Relaxed structures from a DFT study of these cases:
- a 2-atom Rh cluster on W(110)
- a single Rh adatom on W(110)
- a 3-atom Rh cluster on W(110)
- a 4-atom Rh cluster on W(110)
- a 5-atom Rh cluster on W(110)
- a 6-atom Rh cluster on W(110)

They can include metastable forms and reference structures, such as a clean host or a free molecule. Learned potentials proposed many of the starting structures, and made any amorphous part.

A slab (Rh5W96), relaxed in r2SCAN+rVV10 with the first 48 atoms held:
101
Lattice="10.9521 -7.7443 0 7.3014 10.3257 0 0 0 25.2" pbc="T T F"
W 7.301 -5.163 2
W 10.039 -5.163 2
W 3.651 -2.581 2
W 6.389 -2.581 2
W 9.127 -2.581 2
W 11.865 -2.581 2
W 0 0 2
W 2.738 0 2
W 5.476 0 2
W 8.214 0 2
W 10.952 0 2
W 13.69 0 2
W 1.825 2.581 2
W 4.563 2.581 2
W 7.301 2.581 2
W 10.039 2.581 2
W 12.778 2.581 2
W 15.516 2.581 2
W 3.651 5.163 2
W 6.389 5.163 2
W 9.127 5.163 2
W 11.865 5.163 2
W 5.476 7.744 2
W 8.214 7.744 2
W 9.127 -6.454 4.236
W 5.476 -3.872 4.236
W 8.214 -3.872 4.236
W 10.952 -3.872 4.236
W 1.825 -1.291 4.236
W 4.563 -1.291 4.236
W 7.301 -1.291 4.236
W 10.039 -1.291 4.236
W 12.778 -1.291 4.236
W 0.913 1.291 4.236
W 3.651 1.291 4.236
W 6.389 1.291 4.236
W 9.127 1.291 4.236
W 11.865 1.291 4.236
W 14.603 1.291 4.236
W 2.738 3.872 4.236
W 5.476 3.872 4.236
W 8.214 3.872 4.236
W 10.952 3.872 4.236
W 13.69 3.872 4.236
W 4.563 6.454 4.236
W 7.301 6.454 4.236
W 10.039 6.454 4.236
W 6.389 9.035 4.236
W 7.314 -5.146 6.45
W 10.053 -5.173 6.469
W 6.375 -2.572 6.469
W 9.114 -2.599 6.45
W 11.855 -2.596 6.463
W 14.595 -2.57 6.496
W 2.738 0 6.473
W 5.469 0.007 6.476
W 8.204 -0.014 6.463
W 10.941 -0.016 6.475
W 13.684 0.005 6.511
W 16.415 0.004 6.497
W 1.834 2.577 6.476
W 4.569 2.59 6.484
W 7.315 2.578 6.497
W 10.046 2.577 6.511
W 12.789 2.597 6.475
W 15.526 2.595 6.463
W 6.389 5.163 6.503
W 9.135 5.151 6.496
W 11.874 5.177 6.463
W 8.208 7.736 6.484
W 10.943 7.749 6.476
W 7.308 10.319 6.476
W 9.163 -6.45 8.625
W 8.214 -3.872 8.602
W 10.961 -3.907 8.625
W 5.467 -3.837 8.625
W 9.97 -1.389 8.639
W 4.544 -1.277 8.64
W 7.265 -1.294 8.625
W 0.932 1.277 8.64
W 3.656 1.298 8.636
W 6.383 1.294 8.643
W 2.743 3.867 8.643
W 5.487 3.888 8.647
W 13.759 3.97 8.639
W 7.29 6.437 8.647
W 10.035 6.458 8.643
W 6.395 9.032 8.643
W 9.122 9.028 8.636
W 12.734 -1.355 8.72
W 15.459 -1.251 8.722
W 9.081 1.228 8.72
W 11.865 1.29 8.738
W 14.649 1.353 8.72
W 8.271 3.832 8.722
W 10.996 3.936 8.72
Rh 10.832 -0.174 10.537
Rh 12.901 2.752 10.537
Rh 13.503 0.132 10.577
Rh 10.229 2.447 10.576
Rh 11.865 1.29 12.313

A slab (Rh5W96), relaxed in RPBE with the first 48 atoms held:
101
Lattice="11.0765 -7.8323 0 7.3843 10.443 0 0 0 25.4863" pbc="T T F"
W 7.384 -5.222 2.023
W 10.153 -5.222 2.023
W 3.692 -2.61 2.023
W 6.462 -2.61 2.023
W 9.231 -2.61 2.023
W 12 -2.61 2.023
W 0 0 2.023
W 2.769 0 2.023
W 5.538 0 2.023
W 8.307 0 2.023
W 11.076 0 2.023
W 13.846 0 2.023
W 1.846 2.61 2.023
W 4.615 2.61 2.023
W 7.384 2.61 2.023
W 10.153 2.61 2.023
W 12.923 2.61 2.023
W 15.692 2.61 2.023
W 3.693 5.222 2.023
W 6.462 5.222 2.023
W 9.231 5.222 2.023
W 12 5.222 2.023
W 5.538 7.832 2.023
W 8.307 7.832 2.023
W 9.231 -6.527 4.284
W 5.538 -3.916 4.284
W 8.307 -3.916 4.284
W 11.076 -3.916 4.284
W 1.846 -1.306 4.284
W 4.615 -1.306 4.284
W 7.384 -1.306 4.284
W 10.153 -1.306 4.284
W 12.923 -1.306 4.284
W 0.923 1.306 4.284
W 3.692 1.306 4.284
W 6.462 1.306 4.284
W 9.231 1.306 4.284
W 12 1.306 4.284
W 14.769 1.306 4.284
W 2.769 3.916 4.284
W 5.538 3.916 4.284
W 8.307 3.916 4.284
W 11.076 3.916 4.284
W 13.846 3.916 4.284
W 4.615 6.527 4.284
W 7.384 6.527 4.284
W 10.153 6.527 4.284
W 6.462 9.138 4.284
W 10.124 -5.242 6.522
W 12.892 -5.234 6.527
W 3.723 -2.598 6.527
W 6.49 -2.59 6.522
W 2.769 0 6.541
W 5.542 0.003 6.546
W 13.877 0.012 6.544
W 4.582 2.604 6.531
W 7.35 2.601 6.539
W 10.122 2.599 6.544
W 18.457 2.608 6.546
W 5.572 7.842 6.539
W 8.34 7.839 6.531
W 9.255 -2.614 6.559
W 12.015 -2.613 6.578
W 8.322 -0.006 6.556
W 11.097 -0.007 6.565
W 12.902 2.618 6.565
W 15.677 2.617 6.557
W 3.699 5.224 6.595
W 6.461 5.222 6.598
W 9.224 5.219 6.594
W 11.984 5.224 6.578
W 14.744 5.225 6.559
W 11.968 -6.548 8.709
W 8.307 -3.916 8.732
W 1.887 -1.301 8.713
W 4.646 -1.284 8.709
W 7.423 -1.305 8.718
W 3.651 1.301 8.713
W 6.429 1.296 8.714
W 9.219 1.282 8.719
W 11.999 1.305 8.724
W 14.78 1.329 8.719
W 16.576 3.916 8.718
W 6.493 9.147 8.714
W 11.018 -3.989 8.772
W 13.747 -3.992 8.805
W 5.596 -3.843 8.772
W 10.217 -1.307 8.799
W 13.021 -1.259 8.823
W 8.194 3.843 8.821
W 5.412 3.852 8.822
W 10.979 3.87 8.823
W 13.782 3.918 8.799
W 4.728 6.6 8.821
W 7.511 6.592 8.821
W 10.252 6.603 8.806
Rh 11.848 -2.609 10.646
Rh 14.705 -2.574 10.643
Rh 6.461 5.222 10.64
Rh 9.294 5.184 10.643
Rh 12.151 5.22 10.646

A slab (Rh5W96), relaxed in PBEsol with the first 48 atoms held:
101
Lattice="10.9275 -7.7269 0 7.285 10.3025 0 0 0 25.1433" pbc="T T F"
W 7.285 -5.151 1.995
W 10.017 -5.151 1.995
W 3.643 -2.575 1.995
W 6.375 -2.575 1.995
W 9.106 -2.575 1.995
W 11.838 -2.575 1.995
W 0 0 1.995
W 2.732 0 1.995
W 5.464 0 1.995
W 8.195 0 1.995
W 10.927 0 1.995
W 13.659 0 1.995
W 1.821 2.575 1.995
W 4.553 2.575 1.995
W 7.285 2.575 1.995
W 10.017 2.575 1.995
W 12.749 2.575 1.995
W 15.481 2.575 1.995
W 3.643 5.151 1.995
W 6.375 5.151 1.995
W 9.106 5.151 1.995
W 11.838 5.151 1.995
W 5.464 7.727 1.995
W 8.195 7.727 1.995
W 9.106 -6.439 4.227
W 5.464 -3.863 4.227
W 8.195 -3.863 4.227
W 10.927 -3.863 4.227
W 1.821 -1.288 4.227
W 4.553 -1.288 4.227
W 7.285 -1.288 4.227
W 10.017 -1.288 4.227
W 12.749 -1.288 4.227
W 0.911 1.288 4.227
W 3.643 1.288 4.227
W 6.375 1.288 4.227
W 9.106 1.288 4.227
W 11.838 1.288 4.227
W 14.57 1.288 4.227
W 2.732 3.863 4.227
W 5.464 3.863 4.227
W 8.195 3.863 4.227
W 10.927 3.863 4.227
W 13.659 3.863 4.227
W 4.553 6.439 4.227
W 7.285 6.44 4.227
W 10.017 6.44 4.227
W 6.375 9.015 4.227
W 9.987 -5.171 6.432
W 12.718 -5.164 6.434
W 3.673 -2.563 6.434
W 6.404 -2.556 6.432
W 2.732 0 6.449
W 4.52 2.569 6.439
W 7.25 2.565 6.448
W 5.498 7.737 6.448
W 8.229 7.733 6.44
W 9.131 -2.578 6.468
W 11.854 -2.577 6.487
W 5.468 0.003 6.454
W 8.211 -0.007 6.466
W 10.949 -0.007 6.476
W 13.691 0.013 6.453
W 9.985 2.563 6.453
W 12.727 2.583 6.476
W 15.466 2.582 6.466
W 18.208 2.572 6.454
W 9.099 5.148 6.503
W 3.65 5.155 6.503
W 6.374 5.151 6.506
W 11.822 5.153 6.486
W 14.546 5.154 6.467
W 11.806 -6.464 8.594
W 8.196 -3.863 8.619
W 10.857 -3.944 8.648
W 5.534 -3.782 8.648
W 1.863 -1.281 8.598
W 4.585 -1.262 8.594
W 7.328 -1.286 8.603
W 3.601 1.281 8.598
W 6.342 1.276 8.6
W 9.095 1.26 8.605
W 11.838 1.288 8.614
W 14.581 1.316 8.606
W 16.349 3.862 8.603
W 6.407 9.026 8.6
W 13.542 -3.943 8.685
W 10.09 -1.3 8.684
W 12.863 -1.237 8.701
W 5.318 3.795 8.702
W 8.061 3.784 8.702
W 10.813 3.812 8.7
W 13.587 3.875 8.683
W 4.688 6.519 8.702
W 7.431 6.507 8.703
W 10.134 6.519 8.684
Rh 11.745 -2.601 10.473
Rh 14.529 -2.547 10.476
Rh 9.145 5.124 10.476
Rh 6.373 5.151 10.474
Rh 11.932 5.175 10.472

A slab (Rh5W96), relaxed in RPBE with the first 48 atoms held:
101
Lattice="11.0765 -7.8323 0 7.3843 10.443 0 0 0 25.4863" pbc="T T F"
W 7.384 -5.222 2.023
W 10.153 -5.222 2.023
W 3.692 -2.61 2.023
W 6.462 -2.61 2.023
W 9.231 -2.61 2.023
W 12 -2.61 2.023
W 0 0 2.023
W 2.769 0 2.023
W 5.538 0 2.023
W 8.307 0 2.023
W 11.076 0 2.023
W 13.846 0 2.023
W 1.846 2.61 2.023
W 4.615 2.61 2.023
W 7.384 2.61 2.023
W 10.153 2.61 2.023
W 12.923 2.61 2.023
W 15.692 2.61 2.023
W 3.693 5.222 2.023
W 6.462 5.222 2.023
W 9.231 5.222 2.023
W 12 5.222 2.023
W 5.538 7.832 2.023
W 8.307 7.832 2.023
W 9.231 -6.527 4.284
W 5.538 -3.916 4.284
W 8.307 -3.916 4.284
W 11.076 -3.916 4.284
W 1.846 -1.306 4.284
W 4.615 -1.306 4.284
W 7.384 -1.306 4.284
W 10.153 -1.306 4.284
W 12.923 -1.306 4.284
W 0.923 1.306 4.284
W 3.692 1.306 4.284
W 6.462 1.306 4.284
W 9.231 1.306 4.284
W 12 1.306 4.284
W 14.769 1.306 4.284
W 2.769 3.916 4.284
W 5.538 3.916 4.284
W 8.307 3.916 4.284
W 11.076 3.916 4.284
W 13.846 3.916 4.284
W 4.615 6.527 4.284
W 7.384 6.527 4.284
W 10.153 6.527 4.284
W 6.462 9.138 4.284
W 7.397 -5.203 6.517
W 10.167 -5.231 6.539
W 6.447 -2.601 6.539
W 9.217 -2.629 6.517
W 11.989 -2.625 6.534
W 2.769 0 6.545
W 5.532 0.007 6.547
W 8.298 -0.015 6.534
W 1.855 2.607 6.548
W 15.701 2.626 6.534
W 12.01 5.235 6.534
W 11.067 7.836 6.548
W 7.391 10.436 6.548
W 14.759 -2.597 6.571
W 11.065 -0.017 6.553
W 13.836 0.007 6.592
W 16.599 0.005 6.571
W 4.622 2.62 6.557
W 7.4 2.606 6.571
W 10.163 2.604 6.592
W 12.935 2.628 6.553
W 6.461 5.222 6.577
W 9.24 5.208 6.571
W 8.3 7.823 6.557
W 9.268 -6.521 8.713
W 11.084 -3.953 8.713
W 5.531 -3.879 8.713
W 8.307 -3.916 8.689
W 10.081 -1.408 8.733
W 4.596 -1.292 8.73
W 7.347 -1.311 8.713
W 0.942 1.292 8.73
W 3.696 1.311 8.727
W 6.454 1.304 8.733
W 2.771 3.909 8.733
W 5.549 3.932 8.737
W 13.918 4.019 8.733
W 7.373 6.511 8.737
W 10.152 6.534 8.733
W 6.468 9.139 8.733
W 9.226 9.132 8.727
W 12.874 -1.374 8.819
W 15.633 -1.264 8.815
W 9.182 1.237 8.819
W 14.817 1.374 8.819
W 8.366 3.875 8.815
W 11.125 3.984 8.819
W 12 1.305 8.857
Rh 10.95 -0.181 10.667
Rh 13.675 0.121 10.701
Rh 10.325 2.489 10.701
Rh 13.052 2.791 10.667
Rh 12 1.306 12.484

A slab (Rh5W96), relaxed in PBEsol with the first 48 atoms held:
101
Lattice="10.9275 -7.7269 0 7.285 10.3025 0 0 0 25.1433" pbc="T T F"
W 7.285 -5.151 1.995
W 10.017 -5.151 1.995
W 3.643 -2.575 1.995
W 6.375 -2.575 1.995
W 9.106 -2.575 1.995
W 11.838 -2.575 1.995
W 0 0 1.995
W 2.732 0 1.995
W 5.464 0 1.995
W 8.195 0 1.995
W 10.927 0 1.995
W 13.659 0 1.995
W 1.821 2.575 1.995
W 4.553 2.575 1.995
W 7.285 2.575 1.995
W 10.017 2.575 1.995
W 12.749 2.575 1.995
W 15.481 2.575 1.995
W 3.643 5.151 1.995
W 6.375 5.151 1.995
W 9.106 5.151 1.995
W 11.838 5.151 1.995
W 5.464 7.727 1.995
W 8.195 7.727 1.995
W 9.106 -6.439 4.227
W 5.464 -3.863 4.227
W 8.195 -3.863 4.227
W 10.927 -3.863 4.227
W 1.821 -1.288 4.227
W 4.553 -1.288 4.227
W 7.285 -1.288 4.227
W 10.017 -1.288 4.227
W 12.749 -1.288 4.227
W 0.911 1.288 4.227
W 3.643 1.288 4.227
W 6.375 1.288 4.227
W 9.106 1.288 4.227
W 11.838 1.288 4.227
W 14.57 1.288 4.227
W 2.732 3.863 4.227
W 5.464 3.863 4.227
W 8.195 3.863 4.227
W 10.927 3.863 4.227
W 13.659 3.863 4.227
W 4.553 6.439 4.227
W 7.285 6.44 4.227
W 10.017 6.44 4.227
W 6.375 9.015 4.227
W 10.03 -5.161 6.449
W 7.297 -5.134 6.428
W 6.361 -2.566 6.449
W 9.094 -2.593 6.428
W 11.829 -2.59 6.442
W 8.185 -0.013 6.442
W 15.491 2.589 6.442
W 11.847 5.166 6.442
W 14.562 -2.563 6.481
W 2.732 0 6.453
W 5.457 0.008 6.456
W 10.915 -0.017 6.461
W 13.651 0.006 6.501
W 16.376 0.003 6.481
W 1.831 2.572 6.456
W 4.56 2.586 6.465
W 7.3 2.572 6.481
W 10.025 2.57 6.501
W 12.761 2.593 6.461
W 9.114 5.138 6.481
W 6.374 5.151 6.487
W 8.188 7.717 6.465
W 10.918 7.73 6.457
W 7.291 10.295 6.456
W 9.147 -6.433 8.599
W 8.195 -3.863 8.576
W 10.936 -3.904 8.599
W 5.455 -3.823 8.599
W 9.938 -1.399 8.608
W 4.534 -1.274 8.612
W 7.244 -1.294 8.599
W 0.929 1.275 8.612
W 3.647 1.294 8.608
W 6.365 1.288 8.617
W 2.735 3.854 8.617
W 5.476 3.88 8.622
W 13.738 3.975 8.608
W 7.273 6.422 8.622
W 10.014 6.448 8.617
W 6.384 9.015 8.617
W 9.102 9.009 8.608
W 12.693 -1.364 8.695
W 15.418 -1.243 8.701
W 9.053 1.21 8.695
W 11.838 1.288 8.723
W 14.623 1.366 8.695
W 8.258 3.819 8.7
W 10.983 3.939 8.695
Rh 10.804 -0.176 10.502
Rh 13.471 0.133 10.533
Rh 10.206 2.442 10.533
Rh 12.874 2.75 10.502
Rh 11.838 1.288 12.261

A slab (Rh6W96), relaxed in r2SCAN+rVV10 with the first 48 atoms held:
102
Lattice="10.9521 -7.7443 0 7.3014 10.3257 0 0 0 25.2" pbc="T T F"
W 7.301 -5.163 2
W 10.039 -5.163 2
W 3.651 -2.581 2
W 6.389 -2.581 2
W 9.127 -2.581 2
W 11.865 -2.581 2
W 0 0 2
W 2.738 0 2
W 5.476 0 2
W 8.214 0 2
W 10.952 0 2
W 13.69 0 2
W 1.825 2.581 2
W 4.563 2.581 2
W 7.301 2.581 2
W 10.039 2.581 2
W 12.778 2.581 2
W 15.516 2.581 2
W 3.651 5.163 2
W 6.389 5.163 2
W 9.127 5.163 2
W 11.865 5.163 2
W 5.476 7.744 2
W 8.214 7.744 2
W 9.127 -6.454 4.236
W 5.476 -3.872 4.236
W 8.214 -3.872 4.236
W 10.952 -3.872 4.236
W 1.825 -1.291 4.236
W 4.563 -1.291 4.236
W 7.301 -1.291 4.236
W 10.039 -1.291 4.236
W 12.778 -1.291 4.236
W 0.913 1.291 4.236
W 3.651 1.291 4.236
W 6.389 1.291 4.236
W 9.127 1.291 4.236
W 11.865 1.291 4.236
W 14.603 1.291 4.236
W 2.738 3.872 4.236
W 5.476 3.872 4.236
W 8.214 3.872 4.236
W 10.952 3.872 4.236
W 13.69 3.872 4.236
W 4.563 6.454 4.236
W 7.301 6.454 4.236
W 10.039 6.454 4.236
W 6.389 9.035 4.236
W 7.323 -5.163 6.5
W 10.051 -5.164 6.514
W 3.663 -2.583 6.479
W 6.408 -2.59 6.489
W 9.158 -2.574 6.467
W 11.899 -2.568 6.466
W 2.702 -0.008 6.466
W 5.442 -0.013 6.466
W 8.183 -0.008 6.467
W 10.933 0.008 6.489
W 13.678 0.002 6.479
W 16.425 0 6.474
W 1.827 2.583 6.52
W 4.562 2.58 6.52
W 7.29 2.583 6.514
W 10.018 2.582 6.5
W 12.742 2.568 6.461
W 15.482 2.567 6.456
W 18.22 2.571 6.457
W 3.686 5.171 6.466
W 6.423 5.173 6.457
W 9.161 5.178 6.456
W 11.901 5.177 6.461
W 8.217 7.745 6.474
W 4.548 -1.312 8.629
W 7.296 -1.3 8.622
W 10.045 -1.282 8.621
W 12.793 -1.27 8.629
W 14.556 1.269 8.62
W 17.299 1.281 8.622
W 4.603 6.456 8.625
W 7.343 6.464 8.622
W 10.085 6.475 8.62
W 9.087 9.033 8.625
W 11.739 -6.522 8.727
W 5.544 -3.874 8.696
W 8.316 -3.826 8.722
W 11.07 -3.806 8.721
W 3.52 1.222 8.726
W 6.271 1.225 8.721
W 9.025 1.244 8.722
W 11.797 1.292 8.696
W 13.644 3.814 8.673
W 16.34 3.793 8.706
W 2.868 3.941 8.725
W 5.601 3.941 8.726
W 10.997 3.931 8.673
W 8.302 3.951 8.706
Rh 9.976 -5.131 10.517
Rh 12.757 -5.15 10.512
Rh 7.372 2.546 10.517
Rh 4.59 2.566 10.512
Rh 10.169 2.578 10.519
Rh 14.479 5.163 10.519

A slab (Rh6W96), relaxed in r2SCAN+rVV10 with the first 48 atoms held:
102
Lattice="10.9521 -7.7443 0 7.3014 10.3257 0 0 0 25.2" pbc="T T F"
W 7.301 -5.163 2
W 10.039 -5.163 2
W 3.651 -2.581 2
W 6.389 -2.581 2
W 9.127 -2.581 2
W 11.865 -2.581 2
W 0 0 2
W 2.738 0 2
W 5.476 0 2
W 8.214 0 2
W 10.952 0 2
W 13.69 0 2
W 1.825 2.581 2
W 4.563 2.581 2
W 7.301 2.581 2
W 10.039 2.581 2
W 12.778 2.581 2
W 15.516 2.581 2
W 3.651 5.163 2
W 6.389 5.163 2
W 9.127 5.163 2
W 11.865 5.163 2
W 5.476 7.744 2
W 8.214 7.744 2
W 9.127 -6.454 4.236
W 5.476 -3.872 4.236
W 8.214 -3.872 4.236
W 10.952 -3.872 4.236
W 1.825 -1.291 4.236
W 4.563 -1.291 4.236
W 7.301 -1.291 4.236
W 10.039 -1.291 4.236
W 12.778 -1.291 4.236
W 0.913 1.291 4.236
W 3.651 1.291 4.236
W 6.389 1.291 4.236
W 9.127 1.291 4.236
W 11.865 1.291 4.236
W 14.603 1.291 4.236
W 2.738 3.872 4.236
W 5.476 3.872 4.236
W 8.214 3.872 4.236
W 10.952 3.872 4.236
W 13.69 3.872 4.236
W 4.563 6.454 4.236
W 7.301 6.454 4.236
W 10.039 6.454 4.236
W 6.389 9.035 4.236
W 6.399 -2.563 6.449
W 7.318 -5.151 6.464
W 10.056 -5.157 6.455
W 3.657 -2.568 6.467
W 9.137 -2.586 6.467
W 11.872 -2.586 6.473
W 2.724 0.001 6.478
W 5.462 0.008 6.468
W 8.199 -0.013 6.45
W 10.939 -0.014 6.46
W 13.673 -0.006 6.47
W 16.423 0 6.509
W 1.831 2.581 6.471
W 4.56 2.584 6.475
W 7.295 2.57 6.464
W 10.035 2.567 6.479
W 12.777 2.582 6.516
W 15.508 2.581 6.51
W 18.24 2.578 6.497
W 3.658 5.163 6.48
W 6.404 5.162 6.496
W 9.138 5.157 6.519
W 11.877 5.179 6.476
W 8.213 7.736 6.504
W 8.255 -3.851 8.613
W 10.975 -3.883 8.626
W 5.548 -3.782 8.648
W 4.55 -1.26 8.627
W 7.291 -1.279 8.604
W 10.043 -1.32 8.624
W 12.777 -1.307 8.629
W 9.056 1.199 8.636
W 0.917 1.298 8.642
W 3.638 1.297 8.642
W 6.354 1.286 8.628
W 2.743 3.877 8.638
W 5.481 3.864 8.638
W 4.567 6.447 8.64
W 9.103 9.036 8.643
W 9.175 -6.409 8.688
W 11.827 1.219 8.721
W 14.527 1.256 8.735
W 17.296 1.284 8.717
W 8.174 3.813 8.721
W 10.985 3.875 8.745
W 13.748 3.947 8.72
W 7.35 6.424 8.724
W 10.086 6.517 8.732
Rh 9.958 2.395 10.534
Rh 15.457 2.668 10.527
Rh 12.63 2.677 10.619
Rh 9.334 5.016 10.578
Rh 12.016 5.323 10.551
Rh 10.967 3.85 12.315

A slab (Rh6W96), relaxed in r2SCAN+rVV10 with the first 48 atoms held:
102
Lattice="10.9521 -7.7443 0 7.3014 10.3257 0 0 0 25.2" pbc="T T F"
W 7.301 -5.163 2
W 10.039 -5.163 2
W 3.651 -2.581 2
W 6.389 -2.581 2
W 9.127 -2.581 2
W 11.865 -2.581 2
W 0 0 2
W 2.738 0 2
W 5.476 0 2
W 8.214 0 2
W 10.952 0 2
W 13.69 0 2
W 1.825 2.581 2
W 4.563 2.581 2
W 7.301 2.581 2
W 10.039 2.581 2
W 12.778 2.581 2
W 15.516 2.581 2
W 3.651 5.163 2
W 6.389 5.163 2
W 9.127 5.163 2
W 11.865 5.163 2
W 5.476 7.744 2
W 8.214 7.744 2
W 9.127 -6.454 4.236
W 5.476 -3.872 4.236
W 8.214 -3.872 4.236
W 10.952 -3.872 4.236
W 1.825 -1.291 4.236
W 4.563 -1.291 4.236
W 7.301 -1.291 4.236
W 10.039 -1.291 4.236
W 12.778 -1.291 4.236
W 0.913 1.291 4.236
W 3.651 1.291 4.236
W 6.389 1.291 4.236
W 9.127 1.291 4.236
W 11.865 1.291 4.236
W 14.603 1.291 4.236
W 2.738 3.872 4.236
W 5.476 3.872 4.236
W 8.214 3.872 4.236
W 10.952 3.872 4.236
W 13.69 3.872 4.236
W 4.563 6.454 4.236
W 7.301 6.454 4.236
W 10.039 6.454 4.236
W 6.389 9.035 4.236
W 5.471 0.003 6.442
W 9.13 5.16 6.42
W 7.303 -5.159 6.482
W 10.053 -5.168 6.493
W 6.388 -2.578 6.482
W 9.135 -2.588 6.481
W 11.874 -2.592 6.493
W 2.728 -0.017 6.492
W 8.211 -0.001 6.482
W 10.95 -0.003 6.482
W 13.682 0.009 6.481
W 16.418 0.007 6.474
W 1.843 2.569 6.511
W 4.576 2.597 6.492
W 7.303 2.585 6.497
W 10.03 2.577 6.486
W 12.767 2.589 6.484
W 15.504 2.587 6.481
W 3.661 5.177 6.466
W 6.397 5.174 6.462
W 11.865 5.173 6.486
W 8.207 7.732 6.462
W 10.95 7.741 6.497
W 7.292 10.312 6.466
W 8.233 -3.876 8.642
W 7.315 -1.301 8.619
W 10.05 -1.308 8.642
W 12.781 -1.276 8.642
W 15.508 -1.262 8.63
W 11.842 1.292 8.649
W 14.579 1.308 8.646
W 17.312 1.288 8.63
W 13.681 3.893 8.649
W 16.415 3.864 8.642
W 7.283 6.466 8.599
W 11.819 -6.505 8.711
W 5.507 -3.851 8.705
W 10.993 -3.901 8.686
W 13.723 -3.812 8.712
W 4.616 -1.259 8.701
W 6.377 1.23 8.701
W 3.68 1.27 8.726
W 9.117 1.255 8.705
W 5.501 3.94 8.698
W 8.251 3.934 8.654
W 10.957 3.869 8.65
W 9.994 6.399 8.654
W 9.071 8.989 8.697
Rh 2.073 2.406 10.518
Rh 7.649 2.521 10.51
Rh 11.124 7.437 10.511
Rh 3.066 -0.345 10.596
Rh 4.998 2.386 10.596
Rh 3.463 1.422 12.305

A slab (Rh6W96), relaxed in RPBE with the first 48 atoms held:
102
Lattice="11.0765 -7.8323 0 7.3843 10.443 0 0 0 25.4863" pbc="T T F"
W 7.384 -5.222 2.023
W 10.153 -5.222 2.023
W 3.692 -2.61 2.023
W 6.462 -2.61 2.023
W 9.231 -2.61 2.023
W 12 -2.61 2.023
W 0 0 2.023
W 2.769 0 2.023
W 5.538 0 2.023
W 8.307 0 2.023
W 11.076 0 2.023
W 13.846 0 2.023
W 1.846 2.61 2.023
W 4.615 2.61 2.023
W 7.384 2.61 2.023
W 10.153 2.61 2.023
W 12.923 2.61 2.023
W 15.692 2.61 2.023
W 3.693 5.222 2.023
W 6.462 5.222 2.023
W 9.231 5.222 2.023
W 12 5.222 2.023
W 5.538 7.832 2.023
W 8.307 7.832 2.023
W 9.231 -6.527 4.284
W 5.538 -3.916 4.284
W 8.307 -3.916 4.284
W 11.076 -3.916 4.284
W 1.846 -1.306 4.284
W 4.615 -1.306 4.284
W 7.384 -1.306 4.284
W 10.153 -1.306 4.284
W 12.923 -1.306 4.284
W 0.923 1.306 4.284
W 3.692 1.306 4.284
W 6.462 1.306 4.284
W 9.231 1.306 4.284
W 12 1.306 4.284
W 14.769 1.306 4.284
W 2.769 3.916 4.284
W 5.538 3.916 4.284
W 8.307 3.916 4.284
W 11.076 3.916 4.284
W 13.846 3.916 4.284
W 4.615 6.527 4.284
W 7.384 6.527 4.284
W 10.153 6.527 4.284
W 6.462 9.138 4.284
W 9.264 -2.604 6.541
W 12.036 -2.599 6.539
W 2.731 -0.007 6.537
W 5.502 -0.012 6.539
W 8.274 -0.007 6.541
W 16.612 -0.001 6.544
W 12.885 2.596 6.531
W 15.656 2.595 6.527
W 18.424 2.601 6.529
W 3.73 5.229 6.537
W 6.498 5.231 6.529
W 9.266 5.237 6.527
W 12.037 5.237 6.531
W 8.31 7.834 6.544
W 7.407 -5.222 6.576
W 10.165 -5.222 6.593
W 3.704 -2.612 6.55
W 6.482 -2.619 6.562
W 11.055 0.008 6.562
W 13.833 0.001 6.55
W 1.848 2.612 6.599
W 4.613 2.609 6.599
W 7.373 2.612 6.593
W 10.131 2.611 6.576
W 4.598 -1.325 8.717
W 7.379 -1.313 8.711
W 10.159 -1.297 8.711
W 12.94 -1.285 8.717
W 14.722 1.284 8.709
W 17.495 1.295 8.711
W 4.657 6.53 8.714
W 7.427 6.538 8.711
W 10.2 6.548 8.709
W 9.188 9.135 8.714
W 11.868 -6.599 8.825
W 5.601 -3.915 8.787
W 8.408 -3.872 8.823
W 11.197 -3.85 8.822
W 3.555 1.234 8.824
W 6.341 1.239 8.822
W 9.13 1.261 8.823
W 11.936 1.304 8.787
W 16.523 3.834 8.805
W 13.799 3.857 8.766
W 2.906 3.988 8.824
W 5.67 3.988 8.825
W 8.399 3.999 8.805
W 11.123 3.975 8.766
Rh 10.07 -5.183 10.645
Rh 12.896 -5.206 10.637
Rh 4.643 2.595 10.637
Rh 7.47 2.572 10.646
Rh 10.322 2.594 10.648
Rh 14.601 5.238 10.648
